Relaxed structures: P63/mcm Hf5Al3N(0001) on P4/mmm MnPt(110)

1 cell of Hf5Al3N(0001) on 4 of MnPt(110), with [2-1-10] along [1-10]; the film is strained by +4.9% and −0.5% in the plane and −2.0% along its normal. The learned potential PET-MAD placed the film on the substrate, for up to three pairs of terminations. DFT then relaxed up to 6 Å on each side of the interface, with the rest of the substrate held and the rest of the film rigid, and the same atoms of each slab alone.

The interface (15 Al, 25 Hf, 24 Mn, 5 N and 24 Pt atoms), relaxed in r2SCAN+rVV10:
93
Lattice="0 7.9918 0 -7.2976 -3.9959 0 0 0 38.4" pbc="T T F"
Mn -3.649 -1.998 7.051
Pt -5.473 0 7.051
Pt -1.824 0 7.051
Mn -3.649 1.998 7.051
Mn 0 1.998 7.051
Pt -5.473 3.996 7.051
Pt -1.824 3.996 7.051
Mn 0 5.994 7.051
Pt -5.473 -1.998 9.049
Mn -3.649 0 9.049
Mn 0 0 9.049
Pt -5.473 1.998 9.049
Pt -1.824 1.998 9.049
Mn -3.649 3.996 9.049
Mn 0 3.996 9.049
Pt -1.824 5.994 9.049
Mn -3.649 -1.998 11.046
Pt -5.473 0 11.046
Pt -1.824 0 11.046
Mn -3.649 1.998 11.046
Mn 0 1.998 11.046
Pt -5.473 3.996 11.046
Pt -1.824 3.996 11.046
Mn 0 5.994 11.046
Pt -5.466 -1.992 13.04
Mn -3.65 0.002 13.033
Pt -5.474 1.999 13.049
Pt -1.832 2.005 13.039
Mn -3.647 3.998 13.034
Mn -0.001 7.99 13.049
Mn 0.001 4.002 13.057
Pt -1.823 5.995 13.051
Pt -5.439 0.01 15.041
Pt -1.852 -0.001 15.027
Mn -0.001 2.008 15
Pt -5.449 3.994 15.025
Pt -1.857 4.005 15.041
Mn -3.643 1.996 15.075
Mn -3.652 5.988 15.075
Mn -0.002 5.985 15.088
Mn -7.296 3.988 16.886
Pt -5.563 -1.991 17.034
Pt -1.732 2 17.043
Mn -0.002 4.019 16.964
Mn -3.591 -0.05 17.12
Pt -5.421 1.969 17.108
Mn -3.716 3.944 17.124
Pt -1.883 5.967 17.115
Al -7.293 2.312 18.799
Al -4.099 -2.137 19.023
Al -3.204 1.866 19.012
Hf -7.291 -2.371 19.228
Hf -5.624 0.189 19.261
Hf -1.674 4.185 19.265
Hf -2.165 -0.508 20.03
Hf -5.117 3.484 20.044
N -0.001 3.365 20.446
Al -4.297 1.072 21.582
Al -2.995 5.079 21.589
Al -7.287 -3.835 21.825
Hf -5.657 -1.494 21.837
Hf -1.632 2.498 21.836
Hf -0.001 5.248 21.754
Hf -2.467 -0.537 23.046
Hf -4.82 3.436 23.044
N -7.294 -0.527 23.126
Hf -7.297 -2.326 24.494
Al -4.359 -2.116 24.497
Hf -5.673 0.375 24.497
Al -2.923 1.879 24.495
Al -7.292 2.709 24.496
Hf -1.609 4.377 24.494
N -7.29 -0.545 25.874
Hf -2.409 -0.544 25.876
Hf -4.875 3.452 25.875
Hf -5.663 -1.468 27.235
Hf -7.289 1.239 27.245
Hf -1.62 2.527 27.234
Al -7.291 -3.796 27.261
Al -4.352 1.031 27.286
Al -2.932 5.026 27.281
N -7.295 -0.562 28.512
Hf -2.385 -0.549 28.679
Hf -4.896 3.452 28.68
Hf -7.292 -2.276 29.985
Al -4.303 -2.154 29.995
Hf -5.721 0.359 30.027
Al -2.98 1.841 29.991
Al -7.29 2.773 30.048
Hf -1.568 4.357 30.029
N 0.001 3.492 31.039
Hf -2.444 -0.56 31.381
Hf -4.843 3.43 31.382

The strained slab of P63/mcm Hf5Al3N(0001) alone (15 Al, 25 Hf and 5 N atoms), relaxed in r2SCAN+rVV10:
45
Lattice="0 7.9918 0 -7.2976 -3.9959 0 0 0 25.6" pbc="T T F"
Al -2.858 1.952 6.391
Al -4.395 -2.078 6.5
Al -7.289 2.778 6.701
Hf -7.295 -2.28 6.854
Hf -5.615 0.423 6.929
Hf -1.672 4.444 6.937
Hf -2.497 -0.453 7.742
Hf -4.767 3.456 7.751
N -7.295 -0.483 7.971
Al -7.293 -3.799 9.239
Al -4.318 1.081 9.399
Hf -1.644 2.559 9.445
Al -2.985 5.09 9.366
Hf -5.657 -1.442 9.46
Hf 0 5.298 9.482
Hf -2.352 -0.517 10.714
Hf -4.935 3.492 10.715
N -0.004 3.471 10.751
Al -4.364 -2.085 12.157
Hf -5.678 0.406 12.156
Hf -0.005 1.701 12.154
Al -2.928 1.91 12.155
Hf -1.614 4.409 12.154
Al 0 6.736 12.156
N -7.295 -0.514 13.534
Hf -2.414 -0.513 13.536
Hf -4.881 3.483 13.534
Al -7.296 -3.765 14.92
Hf -5.668 -1.437 14.895
Al -4.357 1.062 14.946
Hf -7.295 1.27 14.905
Hf -1.625 2.559 14.894
Al -2.937 5.057 14.941
N -0.003 3.465 16.172
Hf -2.39 -0.518 16.339
Hf -4.902 3.483 16.34
Hf 0.001 1.751 17.645
Al -4.309 -2.123 17.655
Hf -5.726 0.391 17.687
Al -2.986 1.872 17.651
Al -7.295 2.804 17.708
Hf -1.574 4.388 17.689
N -0.005 3.523 18.699
Hf -2.449 -0.528 19.041
Hf -4.849 3.462 19.042

The interface (15 Al, 25 Hf, 24 Mn, 5 N and 24 Pt atoms), relaxed in r2SCAN+rVV10:
93
Lattice="0 7.9918 0 -7.2976 -3.9959 0 0 0 38.4" pbc="T T F"
Mn -3.649 -1.998 7.167
Pt -5.473 0 7.167
Pt -1.824 0 7.167
Mn -3.649 1.998 7.167
Mn 0 1.998 7.167
Pt -5.473 3.996 7.167
Pt -1.824 3.996 7.167
Mn 0 5.994 7.167
Pt -5.473 -1.998 9.165
Mn -3.649 0 9.165
Mn 0 0 9.165
Pt -5.473 1.998 9.165
Pt -1.824 1.998 9.165
Mn -3.649 3.996 9.165
Mn 0 3.996 9.165
Pt -1.824 5.994 9.165
Mn -3.649 -1.998 11.163
Pt -5.473 0 11.163
Pt -1.824 0 11.163
Mn -3.649 1.998 11.163
Mn 0 1.998 11.163
Pt -5.473 3.996 11.163
Pt -1.824 3.996 11.163
Mn 0 5.994 11.163
Mn -3.65 3.997 13.146
Pt -5.482 -1.993 13.166
Mn -3.649 0 13.192
Pt -5.469 1.988 13.155
Pt -1.829 1.99 13.155
Mn -7.274 3.996 13.159
Mn -0.023 3.996 13.161
Pt -1.818 5.999 13.165
Pt -5.537 0.012 15.138
Pt -1.759 0.014 15.135
Pt -5.433 3.976 15.149
Pt -1.866 3.977 15.149
Mn -7.273 2.005 15.199
Mn -3.649 2.038 15.209
Mn -0.026 2.008 15.204
Mn -3.649 5.966 15.171
Mn -3.645 0.031 16.872
Pt -5.479 -1.983 17.128
Pt -1.814 6.013 17.127
Mn -7.097 4.031 17.212
Mn -0.202 4.026 17.209
Pt -5.486 1.967 17.293
Pt -1.815 1.964 17.296
Mn -3.648 4.053 17.37
Hf -1.91 -0.157 18.933
Hf -5.382 -0.148 18.923
N -3.653 4.048 19.255
Al -6.7 2.338 19.681
Al -0.596 2.336 19.667
Hf -3.644 2.2 20.25
Hf -5.246 4.921 20.239
Hf -2.056 4.917 20.253
Al -3.652 -0.7 20.916
Hf -6.357 -0.027 21.533
Hf -0.94 -0.02 21.54
N -3.639 3.918 21.759
Hf -5.267 3.042 23.024
Hf -2.024 3.035 23.034
Al -6.554 -2.449 23.096
Al -3.644 0.701 23.082
Al -0.736 5.537 23.098
Hf -3.648 5.689 23.161
Hf -6.056 -0.05 24.447
Hf -1.23 -0.047 24.447
N -3.644 3.948 24.447
Al -3.643 -0.794 25.825
Hf -3.648 2.163 25.823
Al -6.572 2.372 25.824
Al -0.71 2.373 25.826
Hf -5.258 4.871 25.823
Hf -2.024 4.864 25.825
Hf -1.234 -0.052 27.232
Hf -6.05 -0.05 27.233
N -3.64 3.945 27.201
Hf -5.271 3.019 28.541
Hf -2.012 3.018 28.544
Hf -3.64 5.74 28.538
Al -6.622 -2.446 28.652
Al -3.643 0.659 28.677
Al -0.661 5.547 28.657
N -3.646 3.955 29.974
Hf -6.071 -0.055 30.201
Hf -1.217 -0.047 30.197
Hf -5.3 4.887 31.129
Hf -1.987 4.889 31.127
Hf -3.646 2.156 31.152
Al -3.641 -0.829 31.331
Al -6.538 2.39 31.39
Al -0.749 2.39 31.4

The strained slab of P63/mcm Hf5Al3N(0001) alone (15 Al, 25 Hf and 5 N atoms), relaxed in r2SCAN+rVV10:
45
Lattice="0 7.9918 0 -7.2976 -3.9959 0 0 0 25.6" pbc="T T F"
Hf -1.348 -0.228 6.565
Hf -5.922 0.012 6.575
N -3.69 3.968 6.935
Al -0.685 2.332 7.576
Hf -3.661 2.168 7.942
Hf -2.096 4.825 7.948
Al -6.66 2.298 7.982
Hf -5.209 4.825 7.987
Al -3.641 -0.753 8.058
Hf -1.138 0.085 9.241
Hf -6.16 -0.219 9.251
N -3.63 3.894 9.454
Al -3.643 0.643 10.617
Al -0.692 5.516 10.616
Hf -5.233 2.989 10.721
Hf -2.032 2.999 10.695
Hf -3.629 5.697 10.734
Al -6.53 -2.529 10.792
Hf -6.058 -0.078 12.077
Hf -1.232 -0.076 12.077
N -3.646 3.92 12.077
Al -3.645 -0.822 13.455
Hf -3.65 2.135 13.454
Al -6.574 2.344 13.454
Al -0.712 2.345 13.456
Hf -5.26 4.843 13.454
Hf -2.026 4.836 13.456
N -3.642 3.917 14.831
Hf -6.052 -0.078 14.864
Hf -1.236 -0.08 14.862
Hf -5.273 2.991 16.171
Hf -2.014 2.99 16.174
Hf -3.642 5.712 16.168
Al -6.624 -2.474 16.283
Al -3.645 0.631 16.307
Al -0.663 5.519 16.287
N -3.648 3.927 17.605
Hf -6.073 -0.083 17.831
Hf -1.219 -0.075 17.828
Hf -3.648 2.128 18.782
Hf -5.302 4.859 18.759
Hf -1.989 4.861 18.757
Al -3.643 -0.857 18.961
Al -6.54 2.362 19.02
Al -0.751 2.362 19.031
